Relaxed structures: amorphous Al40.5Si26.5La22Y11 oxide

A learned potential made each cell by melting and quenching, and set its density. DFT then relaxed only the atoms.

A cell of the glass (Al12La7O49Si8Y3), relaxed in r2SCAN:
79
Lattice="10.2871 0 0 0 10.2871 0 0 0 10.2871" pbc="T T T"
Al 6.195 2.092 0.346
O 4.491 2.533 0.25
Y 9.005 4.342 0.511
O 2.262 8.257 0.538
O 9.08 7.857 0.722
O 1.569 3.344 0.799
O 3.017 0.448 1.151
Al 1.939 5.081 1.168
O 6.064 8.799 1.335
O 0.32 5.603 1.582
Si 2.183 9.432 1.637
O 6.104 1.112 1.842
O 0.63 9.778 2.046
Al 9.491 8.778 2.075
O 8.499 2.84 2.177
Si 6.626 9.969 2.365
La 3.764 2.214 2.547
O 8.247 9.969 2.457
O 2.89 5.175 2.669
O 8.208 5.265 2.774
O 2.893 8.853 3.003
O 5.971 3.701 3.113
Al 9.817 5.925 3.12
Si 7.594 3.788 3.191
La 4.603 7.25 3.251
O 9.648 7.678 3.483
La 9.709 1.472 3.717
O 6.01 9.486 3.788
O 1.798 1.262 3.971
Al 2.219 5.149 4.378
O 0.452 5.191 4.421
O 4.534 1.4 4.711
O 8.048 3.302 4.688
O 5.985 6.228 4.743
Y 2.164 9.472 5.009
O 2.841 3.618 5.059
O 3.15 6.493 5.061
Al 9.454 8.257 5.176
O 9.584 10.006 5.225
Al 5.278 10.186 5.291
Al 2.035 2.104 5.533
La 5.315 3.678 5.47
O 4.16 8.792 5.601
O 8.195 7.321 5.907
O 0.314 2.395 5.953
O 0.722 8.06 6.024
Si 6.784 6.57 6.118
O 2.226 0.716 6.646
Al 3.968 7.116 6.592
O 6.254 0.31 6.667
La 9.364 4.165 6.684
O 7.097 5.081 6.774
O 5.699 7.222 7.131
O 3.963 5.34 7.378
La 10.146 0.536 7.507
O 8.235 1.86 7.529
O 5.678 2.751 7.573
O 0.96 5.552 7.556
Al 0.923 7.299 7.578
Si 6.673 1.445 7.74
O 2.691 7.623 7.934
Al 2.488 4.989 8.262
O 9.847 8.036 8.484
O 2.411 3.258 8.553
La 5.903 5.002 8.876
O 10.075 3.34 9.127
Y 3.619 0.986 9.288
O 6.349 0.951 9.281
O 7.222 8.35 9.264
O 1.3 1.155 9.4
O 8.307 5.945 9.359
O 4.482 9.165 9.399
Si 8.651 7.532 9.508
Si 1.23 2.764 9.583
Al 3.315 7.528 9.657
O 2.64 5.743 9.922
Si 5.792 8.426 10.028
O 5.024 6.951 10.173
O 7.049 3.561 10.258

A cell of the glass (Al12La6O49Si8Y4), relaxed in r2SCAN:
79
Lattice="10.2689 0 0 0 10.2689 0 0 0 10.2689" pbc="T T T"
La 2.788 1.116 0.226
O 2.303 6.671 0.182
Al 8.789 0.996 0.29
O 3.882 4.027 0.444
O 6.254 5.539 0.584
O 8.617 6.362 0.622
O 8.902 2.59 0.972
O 3.542 9.186 1.045
O 8.889 9.659 0.969
Al 0.191 3.312 1.356
Si 7.293 6.323 1.577
O 6.874 7.919 1.676
O 4.034 1.923 1.973
Si 4.011 3.546 2.015
O 1.284 2.16 2.087
O 0.029 4.791 2.313
Y 1.784 6.191 2.341
Al 8.072 9.024 2.383
Al 3.389 8.674 2.725
O 2.725 4.156 2.827
O 5.292 3.894 2.913
O 1.572 8.501 2.897
O 7.365 5.758 3.083
O 3.857 6.98 3.077
O 7.355 0.086 3.255
O 9.273 8.116 3.322
Al 1.747 2.823 3.697
O 10.12 0.298 3.786
Si 0.303 8.99 3.793
La 5.397 1.427 3.894
O 3.766 9.846 3.924
Y 9.328 5.209 4.229
Y 5.244 5.639 4.199
Al 8.537 0.782 4.352
O 1.145 6.125 4.554
O 0.376 3.358 4.7
O 7.777 2.241 4.862
O 2.885 2.174 4.963
O 0.568 8.72 5.392
O 3.366 4.902 5.497
O 7.374 4.894 5.696
Si 2.1 5.923 5.845
O 5.489 10.263 5.82
O 5.405 3.112 5.913
O 8.518 7.124 5.937
O 8.284 10.06 5.898
La 3.117 9.672 6.085
Al 3.684 3.271 6.179
Al 7.198 3.126 6.286
O 5.756 6.777 6.251
O 3.012 7.219 6.345
Al 9.345 8.614 6.319
Si 7.298 6.27 6.599
Si 6.803 10.221 6.717
La 0.535 2.693 6.9
O 1.235 5.364 7.108
O 1.249 0.399 7.236
O 8.629 3.384 7.406
O 6.819 1.448 7.459
Al 4.445 6.924 7.47
O 2.752 3.117 7.668
O 6.829 8.994 7.704
O 9.73 8.824 8.039
O 7.492 6.156 8.19
O 4.434 5.467 8.458
O 4.056 8.218 8.546
Si 0.529 9.972 8.515
Si 6.127 1.658 8.993
Y 2.275 4.922 9.033
O 4.619 1.172 9.105
O 6.267 3.287 9.234
O 10.071 0.928 9.299
La 8.52 4.39 9.5
O 1.686 9.36 9.459
La 7.735 8.287 9.585
Al 5.257 4.646 9.759
O 7.162 0.825 9.908
Al 2.983 8.212 9.935
O 0.672 3.824 9.965

A cell of the glass (Al12La7O49Si8Y3), relaxed in r2SCAN:
79
Lattice="10.2871 0 0 0 10.2871 0 0 0 10.2871" pbc="T T T"
O 4.802 0.01 0.185
O 8.722 5.119 0.182
O 1.253 1.452 0.421
Si 5.319 8.82 0.452
O 9.514 9.645 0.545
O 2.004 8.882 0.696
O 6.94 8.787 0.943
O 5.748 5.323 0.98
Al 4.456 3.804 1.467
O 8.228 1.895 1.59
Si 9.501 4.984 1.651
O 3.261 5.21 1.708
O 4.566 8.099 1.741
O 0.353 3.831 1.766
Al 1.462 2.386 1.911
O 10.079 6.44 2.002
O 3.269 2.522 2.087
Al 2.948 8.786 2.118
O 5.657 3.018 2.604
O 8.236 4.619 2.676
Al 7.427 3.01 2.853
O 2.301 7.264 3.06
O 3.142 10.243 3.119
Al 4.402 1.545 3.192
Si 2.982 5.753 3.2
La 6.303 6.946 3.21
Al 0.487 7.441 3.24
La 8.685 0.206 3.43
O 0.828 1.635 3.428
O 0.554 9.199 3.38
O 5.8 0.497 3.581
Al 1.629 0.168 4.007
O 4.386 5.793 4.011
O 8.285 8.171 3.958
O 2.131 4.712 4.079
O 8.255 2.453 4.324
O 3.822 2.16 4.807
O 10.204 6.72 4.775
La 10.266 3.94 4.853
O 5.694 8.245 5.016
Al 5.92 10.016 5.152
Si 9.095 7.81 5.348
O 7.555 0.113 5.642
Y 3.773 4.264 5.694
O 2.064 10.264 5.763
O 9.868 9.089 6.007
Al 3.472 1.054 6.142
O 5.909 5.149 6.103
O 0.126 2.291 6.459
O 8.157 7.105 6.461
O 4.871 0.094 6.568
Y 8.339 1.78 6.717
O 1.639 4.82 6.677
O 8.53 4.34 6.752
Al 1.046 9.29 6.95
Si 6.941 4.406 7.1
La 5.845 7.48 7.168
O 6.45 2.868 7.311
O 1.374 7.535 7.277
O 3.232 2.262 7.402
Si 2.076 6.098 7.589
O 3.714 6.108 7.571
La 9.356 6.359 8.385
La 1.152 2.645 8.501
O 6.874 5.342 8.503
O 0.996 10.172 8.467
La 4.978 1.75 8.976
O 8.159 8.21 8.972
O 9.168 2.318 9.13
O 1.595 5.695 9.104
O 5.086 7.799 9.489
O 7.482 0.487 9.622
O 4.111 3.706 9.969
Y 3.799 5.965 9.978
O 6.832 2.993 10.098
Si 8.103 9.304 10.141
Si 8.07 1.932 10.237
Al 6.981 4.744 10.188
Al 0.928 10.038 10.259

A cell of the glass (Al12La7O49Si8Y3), relaxed in r2SCAN:
79
Lattice="10.2871 0 0 0 10.2871 0 0 0 10.2871" pbc="T T T"
O 7.178 1.864 0.144
O 0.899 8.454 0.139
Si 1.935 9.689 0.129
Al 2.532 5.436 0.235
O 9.615 3.751 0.279
Si 4.783 10.193 0.347
Al 7.536 8.868 0.393
O 4.409 1.408 0.736
O 1.283 0.729 0.77
O 6.609 5.382 0.829
O 3.424 9.374 0.838
O 6.175 9.792 1.234
O 8.197 7.852 1.615
Al 7.004 1.133 1.746
La 0.015 6.953 1.79
O 2.02 5.453 1.903
O 8.718 0.634 1.964
La 2.795 1.473 2.617
O 4.086 3.615 2.782
La 6.192 6.853 2.785
O 6.194 1.921 3.007
Al 2.878 4.844 3.346
Si 9.473 0.686 3.439
O 0.768 0.313 3.488
O 9.38 2.314 3.733
O 1.606 3.29 3.708
Al 5.604 3.378 3.727
O 6.785 4.7 3.664
O 4.186 6.122 3.704
O 0.911 7.495 3.742
Si 0.124 3.4 4.349
O 9.931 4.968 4.299
O 3.432 10.187 4.282
O 6.125 8.76 4.376
O 8.755 9.96 4.451
O 8.104 7.003 4.638
Al 0.725 6.241 4.962
Y 1.588 9.154 4.963
O 2.3 5.41 5.092
Al 7.477 5.432 5.106
Al 7.74 8.686 5.115
Al 4.738 9.42 5.174
O 5.022 3.234 5.435
Al 4.03 6.225 5.482
O 5.905 5.888 5.89
O 3.819 8.013 5.932
O 0.051 3.04 5.977
O 5.365 0.341 6.347
O 7.833 4.146 6.301
O 0.558 7.237 6.378
Al 4.622 1.907 6.541
O 0.878 10.102 6.822
O 7.868 8.985 6.876
O 2.909 1.659 6.981
Si 9.05 3.31 6.987
Al 5.622 4.468 7.004
O 3.94 5.346 7.149
La 2.115 3.965 7.658
Si 1.751 0.786 7.782
O 8.52 2.059 7.829
O 5.396 2.818 7.871
Y 6.996 0.46 7.979
O 9.855 4.386 7.958
La 9.848 8.324 8.034
La 4.569 7.547 8.34
O 0.897 1.895 8.559
O 6.311 5.279 8.556
O 2.378 9.96 8.839
O 5.24 9.871 9.129
Si 9.851 4.887 9.506
O 8.734 6.106 9.549
O 8.469 9.821 9.525
O 0.968 5.685 9.625
Si 7.081 6.06 9.75
O 6.693 7.639 9.66
O 3.079 3.952 9.757
O 3.668 6.643 10.025
Y 9.521 1.602 10.159
La 5.347 3.439 10.282

A cell of the glass (Al13La6O49Si8Y3), relaxed in r2SCAN:
79
Lattice="10.2322 0 0 0 10.2322 0 0 0 10.2322" pbc="T T T"
O 9.468 8.485 0.028
O 1.827 3.96 0.125
Al 0.064 4.392 0.285
O 6.131 3.352 0.396
O 4.526 5.645 0.649
Si 10.069 9.833 0.595
O 1.466 9.713 0.768
O 9.395 2.877 0.86
Si 4.238 7.187 1.003
O 5.857 0.852 1.446
Si 5.698 2.512 1.673
O 5.571 7.94 1.666
O 9.278 0.337 1.793
O 8.043 6.811 1.798
O 2.904 7.045 1.966
O 4.13 2.748 2.091
O 0.223 4.907 2.053
Al 9.944 1.964 2.302
La 3.137 0.54 2.388
La 2.51 4.369 2.469
O 1.447 2.067 2.592
Si 6.734 7.353 2.692
Al 9.468 6.126 2.806
O 6.578 2.802 3.022
O 0.207 7.475 3.297
Al 1.93 7.431 3.429
Y 7.159 0.599 3.522
O 5.969 6.215 3.553
O 7.225 8.562 3.651
O 9.064 1.955 3.798
O 2.732 8.832 4.096
O 8.572 5.699 4.242
O 2.275 5.973 4.446
O 5.126 0.583 4.468
Y 6.876 4.373 4.561
O 10.071 9.731 5.219
Al 9.535 1.152 5.278
La 4.737 7.209 5.477
La 8.902 7.682 5.536
O 5.12 4.793 5.741
O 7.851 0.883 5.788
O 3.042 1.27 5.928
Si 4.574 0.566 5.984
O 0.584 1.949 6.12
Al 1.631 5.68 6.126
Y 1.78 9.387 6.057
O 2.618 3.855 6.39
O 0.145 4.779 6.507
O 0.895 7.381 6.526
Si 2.024 2.382 6.645
O 6.684 7.479 6.636
O 4.227 9.324 6.567
O 7.889 3.456 6.653
O 5.493 1.331 7.103
Al 7.203 1.815 7.108
Al 4.144 4.734 7.229
O 3.003 6.148 7.233
Si 9.06 4.44 7.347
O 8.319 5.91 7.455
O 5.457 5.798 8.124
Si 6.896 6.617 8.107
O 1.82 9.438 8.248
O 2.012 2.068 8.254
O 9.476 3.646 8.737
O 7.612 1.384 8.764
O 4.262 3.794 8.761
La 1.647 7.331 9.018
O 7.17 7.999 9.082
Al 1.807 0.512 9.381
La 5.685 9.886 9.443
Al 8.997 2.119 9.534
Al 2.981 2.905 9.529
O 10.205 0.789 9.607
Al 5.615 4.803 9.736
O 7.227 5.701 9.658
O 9.977 6.037 9.913
O 3.929 8.19 9.994
O 3.279 1.225 10.154
Al 8.434 6.984 10.211

A cell of the glass (Al12La7O49Si8Y3), relaxed in r2SCAN:
79
Lattice="10.2871 0 0 0 10.2871 0 0 0 10.2871" pbc="T T T"
O 2.639 7.529 0.091
O 6.728 9.301 0.264
O 0.31 2.454 0.611
O 7.54 4.792 0.767
Si 1.386 6.678 0.756
O 4.6 4.926 0.878
O 3.578 1.147 1.137
O 1.822 5.135 1.094
O 0.706 10.142 1.053
La 8.067 2.682 1.682
Si 6.875 8.837 1.825
La 3.082 9.102 1.939
Al 3.286 4.757 2.048
O 0.985 7.557 2.032
O 7.975 7.651 1.966
O 5.887 2.414 2.117
O 5.398 8.35 2.286
Si 4.424 1.886 2.396
La 6.355 5.864 2.486
Y 1.275 1.902 2.601
O 3.354 3.093 2.623
Y 9.811 9.14 2.673
O 7.45 9.958 2.847
O 9.447 1.403 3.272
O 3.841 5.852 3.263
O 4.323 0.693 3.486
O 8.012 4.373 3.546
O 1.497 10.131 3.547
O 1.137 3.56 3.873
O 3.245 8.364 4.559
Al 4.042 6.815 4.674
O 0.227 8.15 4.747
La 5.854 9.76 4.703
O 5.758 7.092 4.802
Al 8.846 1.5 4.909
Al 1.716 9.107 4.929
Si 8.498 4.543 5.061
O 9.571 5.741 5.336
O 7.182 1.367 5.372
Al 0.875 3.45 5.514
O 9.35 3.171 5.591
O 9.766 0.45 5.942
Si 9.651 7.312 5.854
O 7.225 4.656 6.047
O 8.159 7.866 6.028
O 1.635 1.898 6.238
O 3.544 6.174 6.282
O 4.025 3.519 6.526
O 1.781 9.674 6.651
O 4.653 0.878 6.817
O 1.546 4.465 6.798
Si 0.726 0.634 6.903
Y 6.53 6.652 6.862
Al 3.295 1.989 7.023
Si 3.14 4.784 7.007
La 6.726 2.67 7.342
O 0.213 7.366 7.273
O 5.08 8.341 7.376
Al 5.22 9.956 7.992
La 2.864 7.918 8.132
O 6.883 0.177 8.274
O 0.356 0.957 8.421
O 6.07 4.93 8.54
O 3.303 5.065 8.612
O 8.063 6.53 8.584
O 2.667 2.204 8.671
O 8.694 3.709 8.728
Al 9.516 7.416 8.753
La 0.723 3.916 9.216
O 9.067 9.025 9.212
O 3.967 10.014 9.204
Al 7.679 5.013 9.347
O 5.13 2.599 9.373
Al 4.743 4.352 9.538
Si 7.795 9.96 9.524
Al 3.839 1.428 9.714
O 0.292 6.48 9.834
Al 10.271 0.848 10.129
O 8.486 0.943 10.259
